Relaxed structures: P4/mmm PdHg(101) on P41212 TeO2(101)

3 cells of PdHg(101) on 1 of TeO2(101), with [10-1] along [010]; the film is strained by −1.2% and −1.6% in the plane and +1.7% along its normal. The learned potential PET-MAD placed the film on the substrate, for up to three pairs of terminations. DFT then relaxed up to 6 Å on each side of the interface, with the rest of the substrate held and the rest of the film rigid, and the same atoms of each slab alone.

The interface (15 Hg, 40 O, 15 Pd and 20 Te atoms), relaxed in r2SCAN+rVV10:
90
Lattice="4.7759 0 0 0 8.9761 0 0 0 44.8" pbc="T T F"
O 3.868 0.232 6.853
Te 4.733 7.467 6.954
O 0.721 5.413 7.096
O 4.028 2.971 7.353
Te 2.676 1.696 7.683
O 3.372 6.709 8.033
O 1.035 8.15 8.441
Te 0.17 4.393 8.577
O 1.564 3.124 8.833
O 3.112 1.051 9.421
O 1.621 5.573 9.725
Te 2.272 7.318 9.715
Te 4.685 1.395 10.864
O 0.658 7.744 11.026
O 4.13 3.183 11.076
O 3.628 5.796 11.583
Te 2.497 4.29 11.886
O 3.543 0.507 12.089
O 1.155 1.86 12.509
Te 0.109 7.053 12.712
O 1.233 5.567 12.999
O 1.731 8.14 13.522
O 3.044 3.693 13.588
Te 2.279 0.957 13.723
Te 4.667 3.952 14.918
O 0.656 1.215 15.054
O 4.119 5.744 15.119
O 3.62 8.317 15.642
Te 2.497 6.831 15.929
O 3.543 3.049 16.133
O 1.155 4.401 16.552
Te 0.109 0.618 16.756
O 1.233 8.109 17.043
O 1.731 1.705 17.566
O 3.044 6.234 17.631
Te 2.279 3.498 17.767
Te 4.667 6.493 18.962
O 0.656 3.756 19.097
O 4.119 8.285 19.163
O 3.62 1.882 19.686
Te 2.497 0.396 19.973
O 3.543 5.59 20.176
O 1.155 6.942 20.596
Te 0.113 3.155 20.813
O 1.246 1.667 21.106
O 1.736 4.271 21.637
O 3.037 8.698 21.653
Te 2.309 6.055 21.803
Te 4.628 0.087 22.992
O 4.006 1.858 23.026
O 0.773 6.369 23.305
O 3.847 4.361 23.863
Te 2.542 3.002 24.107
O 3.427 8.208 24.213
O 0.972 0.646 24.67
Te 0.245 5.705 24.989
O 1.512 4.357 25.372
O 3.109 2.09 25.639
Te 2.298 8.906 25.808
O 1.567 7.076 25.935
Hg 4.121 2.178 28.053
Hg 4.088 5.126 28.166
Pd 1.662 0.661 28.289
Pd 1.702 3.63 28.292
Pd 1.695 6.63 28.275
Hg 4.144 8.127 28.288
Pd 4.515 0.679 30.642
Hg 2.149 2.158 30.619
Pd 4.519 3.643 30.598
Hg 2.135 5.15 30.604
Pd 4.517 6.631 30.644
Hg 2.133 8.138 30.635
Pd 2.573 0.661 32.993
Hg 0.185 2.156 32.993
Pd 2.573 3.652 32.993
Hg 0.185 5.149 32.993
Pd 2.573 6.644 32.993
Hg 0.185 8.14 32.993
Pd 0.646 0.66 35.375
Hg 3.008 2.156 35.357
Pd 0.646 3.652 35.375
Hg 3.008 5.148 35.357
Pd 0.646 6.644 35.375
Hg 3.008 8.14 35.357
Pd 3.458 0.659 37.651
Pd 3.458 3.651 37.651
Pd 3.458 6.643 37.651
Hg 1.05 2.154 37.948
Hg 1.05 5.146 37.948
Hg 1.05 8.138 37.948

The strained slab of P4/mmm PdHg(101) alone (15 Hg and 15 Pd atoms), relaxed in r2SCAN+rVV10:
30
Lattice="4.7759 0 0 0 8.9761 0 0 0 23.04" pbc="T T F"
Hg 4.072 2.15 6.596
Hg 4.072 5.142 6.597
Hg 4.072 8.134 6.598
Pd 1.67 0.654 6.896
Pd 1.67 3.646 6.896
Pd 1.669 6.638 6.897
Pd 4.491 0.654 9.131
Pd 4.491 3.646 9.131
Pd 4.491 6.638 9.131
Hg 2.122 2.15 9.167
Hg 2.122 5.142 9.167
Hg 2.122 8.134 9.168
Pd 2.526 0.654 11.515
Hg 0.139 2.15 11.515
Pd 2.526 3.646 11.515
Hg 0.139 5.142 11.515
Pd 2.526 6.638 11.515
Hg 0.139 8.134 11.515
Pd 0.6 0.653 13.896
Hg 2.962 2.149 13.878
Pd 0.6 3.646 13.896
Hg 2.962 5.141 13.878
Pd 0.6 6.638 13.896
Hg 2.962 8.133 13.878
Pd 3.412 0.652 16.172
Pd 3.412 3.644 16.172
Pd 3.412 6.636 16.172
Hg 1.004 2.147 16.469
Hg 1.004 5.139 16.469
Hg 1.004 8.131 16.469
